Relaxed structures: Fm-3m Ag(111) on P3121 Te(10-10)

11 cells of Ag(111) on 3 of Te(10-10), with [21-3] along [1-21-3]; the film is strained by +3.1% and −2.6% in the plane and +0.0% along its normal. The learned potential PET-MAD placed the film on the substrate, for up to three pairs of terminations. DFT then relaxed up to 6 Å on each side of the interface, with the rest of the substrate held and the rest of the film rigid, and the same atoms of each slab alone.

The strained slab of Fm-3m Ag(111) alone (Ag55), relaxed in r2SCAN+rVV10:
55
Lattice="4.4666 5.9503 0 -8.9331 5.9503 0 0 0 22.4" pbc="T T F"
Ag -3.57 2.606 6.507
Ag -0.728 3.147 6.508
Ag 2.113 3.688 6.507
Ag -5.601 4.77 6.508
Ag -2.758 5.311 6.508
Ag 0.085 5.852 6.508
Ag 2.928 6.392 6.508
Ag -7.629 6.933 6.508
Ag -4.786 7.474 6.508
Ag -1.945 8.015 6.508
Ag -3.978 10.179 6.508
Ag -0.258 1.544 8.862
Ag -2.291 3.708 8.863
Ag 0.551 4.248 8.863
Ag 3.393 4.789 8.863
Ag -7.164 5.33 8.863
Ag -4.32 5.872 8.863
Ag -1.477 6.412 8.863
Ag 1.366 6.953 8.863
Ag -6.349 8.035 8.862
Ag -3.507 8.576 8.863
Ag -0.666 9.117 8.863
Ag -1.816 2.109 11.201
Ag 1.026 2.65 11.201
Ag -3.846 4.273 11.201
Ag -1.004 4.814 11.201
Ag 1.838 5.355 11.201
Ag -8.719 5.896 11.201
Ag -5.877 6.437 11.201
Ag -3.034 6.978 11.201
Ag -0.192 7.519 11.201
Ag -5.065 9.142 11.201
Ag -2.222 9.683 11.201
Ag -3.376 2.673 13.537
Ag -0.533 3.214 13.537
Ag 2.309 3.755 13.537
Ag -5.406 4.837 13.537
Ag -2.564 5.378 13.537
Ag 0.279 5.919 13.537
Ag 3.121 6.46 13.537
Ag -7.436 7.001 13.537
Ag -4.594 7.542 13.537
Ag -1.752 8.083 13.537
Ag -3.782 10.247 13.537
Ag -0.069 1.608 15.893
Ag -2.099 3.772 15.893
Ag 0.743 4.313 15.893
Ag 3.586 4.854 15.893
Ag -6.972 5.394 15.893
Ag -4.129 5.935 15.893
Ag -1.287 6.476 15.893
Ag 1.556 7.017 15.893
Ag -6.159 8.099 15.893
Ag -3.317 8.64 15.893
Ag -0.475 9.181 15.893
